Relaxed structures from a DFT study of CHNH adsorbed on Si-terminated NbSi2(10-12)

They can include metastable forms and reference structures, such as a clean host or a free molecule. Learned potentials proposed many of the starting structures, and made any amorphous part.

A slab (CH2NNb27Si60), relaxed in rev-vdW-DF2 with the first 45 atoms held:
91
Lattice="14.3393 0 0 -4.658 10.7008 0 0 0 22.5" pbc="T T F"
Si 10.837 1.617 6
Si 6.56 2.243 6.037
Si -0.275 5.184 6
Si 9.787 5.81 6.037
Si 2.952 8.751 6
Si -1.325 9.377 6.037
Si 13.782 0.504 6.487
Si 2.67 4.071 6.487
Si 5.897 7.638 6.487
Nb 8.364 0.541 6.881
Si 4.105 1.081 6.863
Nb 11.592 4.108 6.881
Si 7.332 4.648 6.863
Nb 0.479 7.674 6.881
Si 10.559 8.215 6.863
Nb 0.284 2.986 7.313
Nb 3.511 6.553 7.313
Nb 6.738 10.12 7.313
Nb 1.702 0.082 7.744
Nb 4.929 3.648 7.744
Nb 8.156 7.215 7.744
Si 9.119 3.031 7.763
Si -1.993 6.598 7.763
Si 1.234 10.165 7.763
Si 12.238 1.901 8.138
Si 1.126 5.468 8.138
Si 4.353 9.035 8.138
Si 6.803 2.023 8.588
Si 2.526 2.649 8.626
Si 10.03 5.59 8.588
Si 5.753 6.216 8.626
Si -1.082 9.157 8.588
Si 8.981 9.783 8.626
Si 9.748 0.911 9.076
Si -1.364 4.478 9.076
Si 1.863 8.045 9.076
Nb 4.331 0.947 9.47
Si 0.071 1.487 9.451
Nb 7.558 4.514 9.47
Si 3.298 5.054 9.451
Nb 10.785 8.081 9.47
Si 6.525 8.621 9.451
Nb 10.589 3.393 9.901
Nb -0.523 6.96 9.901
Nb 2.704 10.526 9.901
Nb 12.006 0.491 10.31
Si 5.105 3.428 10.316
Nb 0.896 4.058 10.306
Si 8.312 6.991 10.32
Nb 4.123 7.621 10.296
Si -2.81 10.553 10.32
Si 8.221 2.296 10.714
Si 11.448 5.87 10.709
Si 0.335 9.437 10.722
Si 12.833 3.074 11.183
Si 5.961 5.995 11.244
Si 1.72 6.622 11.165
Si 9.18 9.561 11.238
Si 4.957 10.204 11.183
Si 2.734 2.428 11.258
Si 8.938 4.898 11.71
Si -2.177 8.47 11.719
Si 5.664 1.308 11.775
Nb 0.303 1.384 12.036
Nb 3.531 4.953 12.023
Nb 6.767 8.513 12.043
Si 2.617 8.99 12.147
Si 10.469 1.889 12.216
Si -0.66 5.451 12.213
Nb 6.601 3.769 12.404
Nb 9.819 7.335 12.398
Nb 3.324 0.211 12.475
Nb 7.957 0.884 12.864
Si 1.151 3.815 12.933
Nb 11.191 4.459 12.871
Si 4.403 7.347 12.928
Nb 0.098 8.012 12.859
Si 12.288 0.221 12.951
Si 4.269 2.784 13.241
Si 7.415 6.2 13.21
Si -3.749 9.753 13.227
Si 12.787 2.587 13.578
Si 8.928 3.273 13.583
Si 1.763 6.216 13.572
Si -2.175 6.861 13.615
Si 4.911 9.734 13.581
Si 1.053 10.356 13.706
C 3.572 1.537 14.409
N 4.245 0.334 14.614
H 2.699 1.715 15.043
H -0.82 10.412 15.319

A slab (CH2NNb27Si60), relaxed in rev-vdW-DF2 with the first 45 atoms held:
91
Lattice="14.3393 0 0 -4.658 10.7008 0 0 0 22.5" pbc="T T F"
Si 10.837 1.617 6
Si 6.56 2.243 6.037
Si -0.275 5.184 6
Si 9.787 5.81 6.037
Si 2.952 8.751 6
Si -1.325 9.377 6.037
Si 13.782 0.504 6.487
Si 2.67 4.071 6.487
Si 5.897 7.638 6.487
Nb 8.364 0.541 6.881
Si 4.105 1.081 6.863
Nb 11.592 4.108 6.881
Si 7.332 4.648 6.863
Nb 0.479 7.674 6.881
Si 10.559 8.215 6.863
Nb 0.284 2.986 7.313
Nb 3.511 6.553 7.313
Nb 6.738 10.12 7.313
Nb 1.702 0.082 7.744
Nb 4.929 3.648 7.744
Nb 8.156 7.215 7.744
Si 9.119 3.031 7.763
Si -1.993 6.598 7.763
Si 1.234 10.165 7.763
Si 12.238 1.901 8.138
Si 1.126 5.468 8.138
Si 4.353 9.035 8.138
Si 6.803 2.023 8.588
Si 2.526 2.649 8.626
Si 10.03 5.59 8.588
Si 5.753 6.216 8.626
Si -1.082 9.157 8.588
Si 8.981 9.783 8.626
Si 9.748 0.911 9.076
Si -1.364 4.478 9.076
Si 1.863 8.045 9.076
Nb 4.331 0.947 9.47
Si 0.071 1.487 9.451
Nb 7.558 4.514 9.47
Si 3.298 5.054 9.451
Nb 10.785 8.081 9.47
Si 6.525 8.621 9.451
Nb 10.589 3.393 9.901
Nb -0.523 6.96 9.901
Nb 2.704 10.526 9.901
Nb 12.004 0.484 10.311
Si 5.077 3.428 10.328
Nb 0.896 4.051 10.318
Si 8.315 6.984 10.342
Nb 4.115 7.622 10.314
Si -2.81 10.548 10.319
Si 8.213 2.304 10.713
Si 11.434 5.862 10.709
Si 0.321 9.476 10.673
Si 2.748 2.41 11.205
Si 12.843 3.064 11.202
Si 1.727 6.671 11.222
Si 9.188 9.539 11.245
Si 4.952 10.193 11.178
Si 5.944 5.991 11.262
Si 5.702 1.332 11.704
Si 8.929 4.888 11.719
Si -2.2 8.46 11.736
Nb 0.295 1.347 12.027
Nb 6.763 8.502 12.037
Nb 3.501 4.948 12.076
Si -0.664 5.433 12.116
Si 10.451 1.877 12.2
Si 2.558 9.031 12.182
Nb 3.343 0.204 12.399
Nb 6.571 3.766 12.413
Nb 9.825 7.336 12.463
Nb 11.184 4.401 12.849
Nb 0.069 8.042 12.811
Nb 7.955 0.867 12.86
Si 12.278 0.157 12.954
Si 1.252 3.58 12.956
Si 4.393 7.349 12.954
Si 4.174 2.627 13.216
Si 7.428 6.198 13.217
Si -3.724 9.773 13.231
Si 12.701 2.473 13.583
Si 8.901 3.27 13.59
Si 1.367 5.853 13.565
Si -2.158 6.666 13.616
Si 4.91 9.711 13.57
Si 1.021 10.449 13.586
C 0.574 6.983 14.79
N -0.839 7.256 14.757
H -1.116 7.956 15.452
H 1.105 7.505 15.591

A slab (CH2NNb27Si60), relaxed in rev-vdW-DF2 with the first 45 atoms held:
91
Lattice="14.3393 0 0 -4.658 10.7008 0 0 0 22.5" pbc="T T F"
Si 10.837 1.617 6
Si 6.56 2.243 6.037
Si -0.275 5.184 6
Si 9.787 5.81 6.037
Si 2.952 8.751 6
Si -1.325 9.377 6.037
Si 13.782 0.504 6.487
Si 2.67 4.071 6.487
Si 5.897 7.638 6.487
Nb 8.364 0.541 6.881
Si 4.105 1.081 6.863
Nb 11.592 4.108 6.881
Si 7.332 4.648 6.863
Nb 0.479 7.674 6.881
Si 10.559 8.215 6.863
Nb 0.284 2.986 7.313
Nb 3.511 6.553 7.313
Nb 6.738 10.12 7.313
Nb 1.702 0.082 7.744
Nb 4.929 3.648 7.744
Nb 8.156 7.215 7.744
Si 9.119 3.031 7.763
Si -1.993 6.598 7.763
Si 1.234 10.165 7.763
Si 12.238 1.901 8.138
Si 1.126 5.468 8.138
Si 4.353 9.035 8.138
Si 6.803 2.023 8.588
Si 2.526 2.649 8.626
Si 10.03 5.59 8.588
Si 5.753 6.216 8.626
Si -1.082 9.157 8.588
Si 8.981 9.783 8.626
Si 9.748 0.911 9.076
Si -1.364 4.478 9.076
Si 1.863 8.045 9.076
Nb 4.331 0.947 9.47
Si 0.071 1.487 9.451
Nb 7.558 4.514 9.47
Si 3.298 5.054 9.451
Nb 10.785 8.081 9.47
Si 6.525 8.621 9.451
Nb 10.589 3.393 9.901
Nb -0.523 6.96 9.901
Nb 2.704 10.526 9.901
Nb 12.003 0.483 10.332
Si 5.079 3.424 10.311
Nb 0.89 4.059 10.301
Nb 4.116 7.619 10.335
Si -2.789 10.557 10.313
Si 8.318 7.005 10.358
Si 8.241 2.295 10.704
Si 11.468 5.843 10.688
Si 0.333 9.434 10.703
Si 6.033 5.992 11.113
Si 2.749 2.449 11.235
Si 12.825 3.05 11.168
Si 1.721 6.623 11.174
Si 9.238 9.612 11.162
Si 4.958 10.201 11.207
Si 5.721 1.317 11.7
Si 8.929 4.906 11.707
Si -2.179 8.428 11.684
Nb 0.351 1.415 12.033
Nb 3.564 4.953 12.072
Nb 6.734 8.458 12.072
Si 2.508 9.073 12.141
Si -0.655 5.483 12.215
Si 10.469 1.865 12.273
Nb 3.378 0.208 12.383
Nb 6.57 3.719 12.385
Nb 9.746 7.466 12.48
Nb 7.971 0.868 12.854
Si 1.183 3.874 12.93
Nb 11.184 4.489 12.872
Nb 0.061 8.021 12.867
Si 12.455 0.411 12.961
Si 4.26 7.358 13.002
Si -3.546 9.841 13.149
Si 4.199 2.592 13.211
Si 6.146 5.95 13.492
Si -1.25 2.914 13.591
Si 8.942 3.276 13.604
Si 1.766 6.278 13.593
Si -2.223 6.883 13.623
Si 4.714 9.602 13.612
Si 1.031 10.423 13.613
N 8.257 8.346 13.819
C 7.534 9.534 13.982
H 8.055 7.693 14.595
H 7.029 9.65 14.95

A slab (CH2NNb27Si60), relaxed in rev-vdW-DF2 with the first 45 atoms held:
91
Lattice="14.3393 0 0 -4.658 10.7008 0 0 0 22.5" pbc="T T F"
Si 10.837 1.617 6
Si 6.56 2.243 6.037
Si -0.275 5.184 6
Si 9.787 5.81 6.037
Si 2.952 8.751 6
Si -1.325 9.377 6.037
Si 13.782 0.504 6.487
Si 2.67 4.071 6.487
Si 5.897 7.638 6.487
Nb 8.364 0.541 6.881
Si 4.105 1.081 6.863
Nb 11.592 4.108 6.881
Si 7.332 4.648 6.863
Nb 0.479 7.674 6.881
Si 10.559 8.215 6.863
Nb 0.284 2.986 7.313
Nb 3.511 6.553 7.313
Nb 6.738 10.12 7.313
Nb 1.702 0.082 7.744
Nb 4.929 3.648 7.744
Nb 8.156 7.215 7.744
Si 9.119 3.031 7.763
Si -1.993 6.598 7.763
Si 1.234 10.165 7.763
Si 12.238 1.901 8.138
Si 1.126 5.468 8.138
Si 4.353 9.035 8.138
Si 6.803 2.023 8.588
Si 2.526 2.649 8.626
Si 10.03 5.59 8.588
Si 5.753 6.216 8.626
Si -1.082 9.157 8.588
Si 8.981 9.783 8.626
Si 9.748 0.911 9.076
Si -1.364 4.478 9.076
Si 1.863 8.045 9.076
Nb 4.331 0.947 9.47
Si 0.071 1.487 9.451
Nb 7.558 4.514 9.47
Si 3.298 5.054 9.451
Nb 10.785 8.081 9.47
Si 6.525 8.621 9.451
Nb 10.589 3.393 9.901
Nb -0.523 6.96 9.901
Nb 2.704 10.526 9.901
Nb 11.994 0.502 10.302
Si 5.08 3.428 10.323
Nb 0.898 4.049 10.313
Si 8.301 6.987 10.309
Nb 4.117 7.626 10.306
Si -2.801 10.557 10.351
Si 8.215 2.31 10.708
Si 11.455 5.856 10.714
Si 0.338 9.441 10.718
Si 12.838 3.065 11.193
Si 1.723 6.605 11.17
Si 9.166 9.575 11.2
Si 4.95 10.194 11.164
Si 2.736 2.405 11.283
Si 5.945 5.993 11.26
Si -2.161 8.433 11.616
Si 5.696 1.325 11.708
Si 8.934 4.893 11.718
Nb 3.531 4.937 12.044
Nb 6.771 8.517 12.029
Nb 0.308 1.357 12.05
Si 10.467 1.907 12.226
Si 2.565 9.036 12.196
Si -0.689 5.522 12.255
Nb 6.579 3.763 12.409
Nb 9.785 7.362 12.376
Nb 3.366 0.156 12.508
Si 12.25 0.223 12.945
Nb 7.979 0.888 12.854
Si 1.157 3.786 12.946
Nb 11.197 4.466 12.871
Si 4.368 7.39 12.938
Nb 0.078 8.072 12.89
Si 7.437 6.205 13.202
Si 4.203 2.62 13.251
Si -3.659 9.754 13.302
Si 12.789 2.584 13.585
Si 8.921 3.301 13.611
Si 1.717 6.213 13.575
Si 4.991 9.781 13.565
Si 1.118 10.493 13.634
Si -2.385 6.917 13.705
N -2.16 9.654 14.371
C -1.478 8.356 14.545
H -2.168 10.218 15.227
H -1.103 8.211 15.567
